Relaxed structures: Ni5AlSe2

Sheets with different numbers of (001) layers were taken from layered Ni5AlSe2, stacked as in the bulk. Indices refer to the conventional cell of the ordered crystal (I4/mmm). Each sheet stands free in vacuum, and its atoms and in-plane lattice relaxed.

Ni5AlSe2 (I4/mmm), relaxed in rVV10 (our DFT code):
{"group": "I4/mmm", "cell": {"a": 3.61, "c": 18.436}, "sites": [["Al", "2b", 0, 0, 0.5], ["Ni", "2a", 0, 0, 0], ["Ni", "8g", 0, 0.5, 0.0969], ["Se", "4e", 0, 0, 0.1788]]}

Ni5AlSe2 (I4/mmm), relaxed in vdW-DF3-opt1 (Quantum ESPRESSO):
{"group": "I4/mmm", "cell": {"a": 3.544, "c": 18.104}, "sites": [["Al", "2b", 0, 0, 0.5], ["Ni", "2a", 0, 0, 0], ["Ni", "8g", 0, 0.5, 0.0973], ["Se", "4e", 0, 0, 0.1795]]}

A sheet of Ni5AlSe2 (I4/mmm), 1 layer, relaxed in r2SCAN+D3(BJ) (our DFT code):
8
Lattice="3.524 0 0 0 3.524 0 0 0 19.5933" pbc="T T F"
Se 0 0 6.541
Ni 1.762 0 8.031
Ni 0 1.762 8.031
Ni 0 0 9.797
Al 1.762 1.762 9.797
Ni 1.762 0 11.562
Ni 0 1.762 11.562
Se 0 0 13.052

A sheet of Ni5AlSe2 (I4/mmm), 1 layer, relaxed in rVV10 (our DFT code):
8
Lattice="3.5947 0 0 0 3.5947 0 0 0 19.5933" pbc="T T F"
Se 0 0 6.478
Ni 1.797 0 8
Ni 0 1.797 8
Ni 0 0 9.797
Al 1.797 1.797 9.797
Ni 1.797 0 11.593
Ni 0 1.797 11.593
Se 0 0 13.115

A sheet of Ni5AlSe2 (I4/mmm), 1 layer, relaxed in vdW-DF3-opt1 (Quantum ESPRESSO):
8
Lattice="3.5265 0 0 0 3.5265 0 0 0 19.5933" pbc="T T F"
Se 0 0 6.525
Ni 1.763 0 8.024
Ni 0 1.763 8.024
Ni 0 0 9.797
Al 1.763 1.763 9.797
Ni 1.763 0 11.57
Ni 0 1.763 11.57
Se 0 0 13.068

A sheet of Ni5AlSe2 (I4/mmm), 1 layer, relaxed in r2SCAN+rVV10 (our DFT code):
8
Lattice="3.5276 0 0 0 3.5276 0 0 0 19.5933" pbc="T T F"
Se 0 0 6.542
Ni 1.764 0 8.031
Ni 0 1.764 8.031
Ni 0 0 9.797
Al 1.764 1.764 9.797
Ni 1.764 0 11.562
Ni 0 1.764 11.562
Se 0 0 13.052

A sheet of Ni5AlSe2 (I4/mmm), 2 layers, relaxed in r2SCAN+D3(BJ) (our DFT code):
16
Lattice="3.5294 0 0 0 3.5294 0 0 0 28.8112" pbc="T T F"
Se 0 0 6.608
Ni 1.765 0 8.095
Ni 0 1.765 8.095
Ni 0 0 9.855
Al 1.765 1.765 9.86
Ni 1.765 0 11.616
Ni 0 1.765 11.616
Se 0 0 13.094
Se 1.765 1.765 15.717
Ni 1.765 0 17.195
Ni 0 1.765 17.195
Al 0 0 18.951
Ni 1.765 1.765 18.956
Ni 1.765 0 20.716
Ni 0 1.765 20.716
Se 1.765 1.765 22.203

A sheet of Ni5AlSe2 (I4/mmm), 2 layers, relaxed in rVV10 (our DFT code):
16
Lattice="3.6022 0 0 0 3.6022 0 0 0 28.8112" pbc="T T F"
Se 0 0 6.47
Ni 1.801 0 7.989
Ni 0 1.801 7.989
Ni 0 0 9.78
Al 1.801 1.801 9.784
Ni 1.801 0 11.571
Ni 0 1.801 11.571
Se 0 0 13.085
Se 1.801 1.801 15.726
Ni 1.801 0 17.24
Ni 0 1.801 17.24
Al 0 0 19.028
Ni 1.801 1.801 19.032
Ni 1.801 0 20.822
Ni 0 1.801 20.822
Se 1.801 1.801 22.341

A sheet of Ni5AlSe2 (I4/mmm), 2 layers, relaxed in vdW-DF3-opt1 (Quantum ESPRESSO):
16
Lattice="3.5338 0 0 0 3.5338 0 0 0 28.8112" pbc="T T F"
Se 0 0 6.58
Ni 1.767 0 8.075
Ni 0 1.767 8.075
Ni 0 0 9.842
Al 1.767 1.767 9.847
Ni 1.767 0 11.611
Ni 0 1.767 11.611
Se 0 0 13.104
Se 1.767 1.767 15.707
Ni 1.767 0 17.2
Ni 0 1.767 17.2
Al 0 0 18.965
Ni 1.767 1.767 18.969
Ni 1.767 0 20.736
Ni 0 1.767 20.736
Se 1.767 1.767 22.232

A sheet of Ni5AlSe2 (I4/mmm), 2 layers, relaxed in r2SCAN+rVV10 (our DFT code):
16
Lattice="3.5341 0 0 0 3.5341 0 0 0 28.8112" pbc="T T F"
Se 0 0 6.579
Ni 1.767 0 8.066
Ni 0 1.767 8.066
Ni 0 0 9.826
Al 1.767 1.767 9.83
Ni 1.767 0 11.588
Ni 0 1.767 11.588
Se 0 0 13.068
Se 1.767 1.767 15.743
Ni 1.767 0 17.224
Ni 0 1.767 17.224
Al 0 0 18.981
Ni 1.767 1.767 18.985
Ni 1.767 0 20.746
Ni 0 1.767 20.746
Se 1.767 1.767 22.232

A sheet of Ni5AlSe2 (I4/mmm), 3 layers, relaxed in r2SCAN+D3(BJ) (our DFT code):
24
Lattice="3.5294 0 0 0 3.5294 0 0 0 38.0291" pbc="T T F"
Se 0 0 6.662
Ni 1.765 0 8.149
Ni 0 1.765 8.149
Ni 0 0 9.91
Al 1.765 1.765 9.916
Ni 1.765 0 11.672
Ni 0 1.765 11.672
Se 0 0 13.151
Se 1.765 1.765 15.778
Ni 1.765 0 17.256
Ni 0 1.765 17.256
Al 0 0 19.015
Ni 1.765 1.765 19.015
Ni 1.765 0 20.774
Ni 0 1.765 20.774
Se 1.765 1.765 22.252
Se 0 0 24.878
Ni 1.765 0 26.357
Ni 0 1.765 26.357
Ni 0 0 28.119
Al 1.765 1.765 28.113
Ni 1.765 0 29.88
Ni 0 1.765 29.88
Se 0 0 31.367

A sheet of Ni5AlSe2 (I4/mmm), 3 layers, relaxed in rVV10 (our DFT code):
24
Lattice="3.6033 0 0 0 3.6033 0 0 0 38.0291" pbc="T T F"
Se 0 0 6.457
Ni 1.802 0 7.977
Ni 0 1.802 7.977
Ni 0 0 9.767
Al 1.802 1.802 9.771
Ni 1.802 0 11.558
Ni 0 1.802 11.558
Se 0 0 13.073
Se 1.802 1.802 15.71
Ni 1.802 0 17.225
Ni 0 1.802 17.225
Al 0 0 19.015
Ni 1.802 1.802 19.015
Ni 1.802 0 20.804
Ni 0 1.802 20.804
Se 1.802 1.802 22.319
Se 0 0 24.956
Ni 1.802 0 26.471
Ni 0 1.802 26.471
Ni 0 0 28.262
Al 1.802 1.802 28.258
Ni 1.802 0 30.053
Ni 0 1.802 30.053
Se 0 0 31.572

A sheet of Ni5AlSe2 (I4/mmm), 3 layers, relaxed in vdW-DF3-opt1 (Quantum ESPRESSO):
24
Lattice="3.5355 0 0 0 3.5355 0 0 0 38.0291" pbc="T T F"
Se 0 0 6.639
Ni 1.768 0 8.134
Ni 0 1.768 8.134
Ni 0 0 9.901
Al 1.768 1.768 9.906
Ni 1.768 0 11.67
Ni 0 1.768 11.67
Se 0 0 13.163
Se 1.768 1.768 15.755
Ni 1.768 0 17.247
Ni 0 1.768 17.247
Al 0 0 19.015
Ni 1.768 1.768 19.015
Ni 1.768 0 20.782
Ni 0 1.768 20.782
Se 1.768 1.768 22.274
Se 0 0 24.867
Ni 1.768 0 26.359
Ni 0 1.768 26.359
Ni 0 0 28.128
Al 1.768 1.768 28.123
Ni 1.768 0 29.895
Ni 0 1.768 29.895
Se 0 0 31.39

A sheet of Ni5AlSe2 (I4/mmm), 3 layers, relaxed in r2SCAN+rVV10 (our DFT code):
24
Lattice="3.5348 0 0 0 3.5348 0 0 0 38.0291" pbc="T T F"
Se 0 0 6.604
Ni 1.767 0 8.09
Ni 0 1.767 8.09
Ni 0 0 9.85
Al 1.767 1.767 9.855
Ni 1.767 0 11.613
Ni 0 1.767 11.613
Se 0 0 13.095
Se 1.767 1.767 15.773
Ni 1.767 0 17.255
Ni 0 1.767 17.255
Al 0 0 19.015
Ni 1.767 1.767 19.015
Ni 1.767 0 20.775
Ni 0 1.767 20.775
Se 1.767 1.767 22.256
Se 0 0 24.935
Ni 1.767 0 26.416
Ni 0 1.767 26.416
Ni 0 0 28.179
Al 1.767 1.767 28.174
Ni 1.767 0 29.939
Ni 0 1.767 29.939
Se 0 0 31.426
